Relaxed surfaces of Ni3MgO7 (R-3)

Miller indices refer to the conventional cell with roughly a = 7.4 Å, c = 14.2 Å. A slab's termination, or an adsorbate's site, needn't be the most stable one. Unless it was free, the lattice is the bulk crystal's, which may come from another functional.

A (0001) slab (6 Mg, 18 Ni and 42 O atoms), relaxed in r2SCAN:
66
Lattice="7.3519 0 0 -3.676 6.367 0 0 0 27.6464" pbc="T T F"
O 5.506 0.346 7.824
O 1.222 1.426 7.824
O 4.299 4.596 7.824
O 3.676 2.122 7.984
O -1.026 3.015 7.962
O 1.578 3.971 7.962
O -0.552 5.748 7.962
Mg 0 0 8.267
Ni 2.621 0.927 8.895
Ni 5.238 1.807 8.895
Ni 0.554 2.733 8.893
Ni 3.168 3.633 8.895
Ni -1.586 4.52 8.893
Ni 1.032 5.48 8.893
O -0.51 1.513 9.799
O 2.621 5.169 9.799
O -2.111 6.052 9.799
O 4.196 0.601 9.866
O 2.098 2.432 9.866
O 4.733 3.333 9.866
O 0 4.245 9.922
Mg 0 0 10.971
Mg 0 4.245 11.91
O 0.555 2.567 12.798
O -1.73 4.603 12.798
O 1.176 5.564 12.798
O 0 0 12.919
O 2.62 0.88 12.857
O 5.28 1.829 12.857
O 3.128 3.658 12.857
Ni 4.212 0.583 13.791
Ni 2.075 2.427 13.791
Ni 4.741 3.356 13.791
Ni -0.536 1.539 13.855
Ni 2.611 5.133 13.855
Ni -2.075 6.062 13.855
O 3.676 2.122 14.728
O 5.748 0.293 14.789
O 1.056 1.242 14.789
O -1.176 2.925 14.849
O 1.73 3.886 14.849
O 4.224 4.832 14.789
O -0.555 5.923 14.849
Mg 0 4.245 15.736
Mg 3.676 2.122 16.676
O 0 4.245 17.725
O 4.186 0.61 17.848
O -0.52 1.521 17.781
O 2.111 2.437 17.848
O 4.731 3.32 17.848
O 2.619 5.156 17.781
O -2.098 6.057 17.781
Ni 5.79 0.316 18.751
Ni 1.055 1.195 18.751
Ni -1.032 3.009 18.754
Ni 1.586 3.969 18.754
Ni 4.184 4.856 18.751
Ni -0.554 5.756 18.754
Mg 3.676 2.122 19.379
O 0 0 19.663
O 0.552 2.741 19.684
O -1.578 4.519 19.684
O 1.026 5.474 19.684
O 2.454 0.697 19.822
O 5.522 1.777 19.822
O 3.052 3.894 19.822
